Relaxed surfaces of Ta3Pt2B4 (Immm)

Miller indices refer to the conventional cell with roughly a = 3.1 Å, b = 3.3 Å, c = 19.9 Å. A slab's termination, or an adsorbate's site, needn't be the most stable one. Unless it was free, the lattice is the bulk crystal's, which may come from another functional.

A (001) slab (8 B, 4 Pt and 6 Ta atoms), relaxed in r2SCAN:
18
Lattice="3.1415 0 0 0 3.4161 0 0 0 32.5619" pbc="T T F"
Pt 1.571 0 7.452
Ta 0 1.708 8.912
B 1.571 0 9.714
B 0 0 10.578
Ta 1.571 1.708 11.486
B 0 0 12.395
B 1.571 0 13.266
Ta 0 1.708 14.065
Pt 1.571 0 15.526
Pt 0 1.708 17.035
Ta 1.571 0 18.497
B 0 1.708 19.296
B 1.571 1.708 20.167
Ta 0 0 21.076
B 1.571 1.708 21.984
B 0 1.708 22.847
Ta 1.571 0 23.65
Pt 0 1.708 25.11

A (001) slab with Pt2 beyond the crystal's formula (8 B, 6 Pt and 6 Ta atoms), relaxed in r2SCAN:
20
Lattice="3.1415 0 0 0 6.8322 0 0 0 25.9974" pbc="T T F"
Pt 1.571 0 7.68
Pt 0 1.818 8.985
Pt 0 5.014 8.985
Ta 1.571 0 10.327
Ta 1.571 3.416 10.465
B 0 1.704 11.224
B 0 5.129 11.224
B 1.571 1.688 12.091
B 1.571 5.144 12.091
Ta 0 0 12.993
Ta 0 3.416 13.004
B 1.571 1.728 13.907
B 1.571 5.104 13.907
B 0 1.712 14.773
B 0 5.12 14.773
Ta 1.571 0 15.533
Ta 1.571 3.416 15.671
Pt 0 1.598 17.013
Pt 0 5.234 17.013
Pt 1.571 3.416 18.317

A (001) slab with B4Ta3 beyond the crystal's formula (16 B, 6 Pt and 12 Ta atoms), relaxed in r2SCAN:
34
Lattice="3.1415 0 0 0 6.8322 0 0 0 32.5619" pbc="T T F"
Pt 1.571 0 7.469
Ta 0 1.704 8.957
Ta 0 5.128 8.956
B 1.571 3.416 9.61
B 1.571 0 9.721
B 0 0 10.564
B 0 3.416 10.565
Ta 1.571 1.705 11.498
Ta 1.571 5.127 11.498
B 0 0 12.396
B 0 3.416 12.385
B 1.571 0 13.264
B 1.571 3.416 13.264
Ta 0 1.707 14.066
Ta 0 5.124 14.064
Pt 1.571 3.418 15.523
Pt 1.571 6.831 15.525
Pt 0 1.709 17.036
Pt 0 5.123 17.039
Ta 1.571 0.001 18.496
Ta 1.571 3.416 18.498
B 0 1.708 19.298
B 0 5.124 19.298
B 1.571 1.708 20.166
B 1.571 5.124 20.177
Ta 0 0.003 21.063
Ta 0 3.413 21.064
B 1.571 1.708 21.998
B 1.571 5.124 21.997
B 0 1.708 22.841
B 0 5.124 22.952
Ta 1.571 0.004 23.605
Ta 1.571 3.412 23.606
Pt 0 1.708 25.093
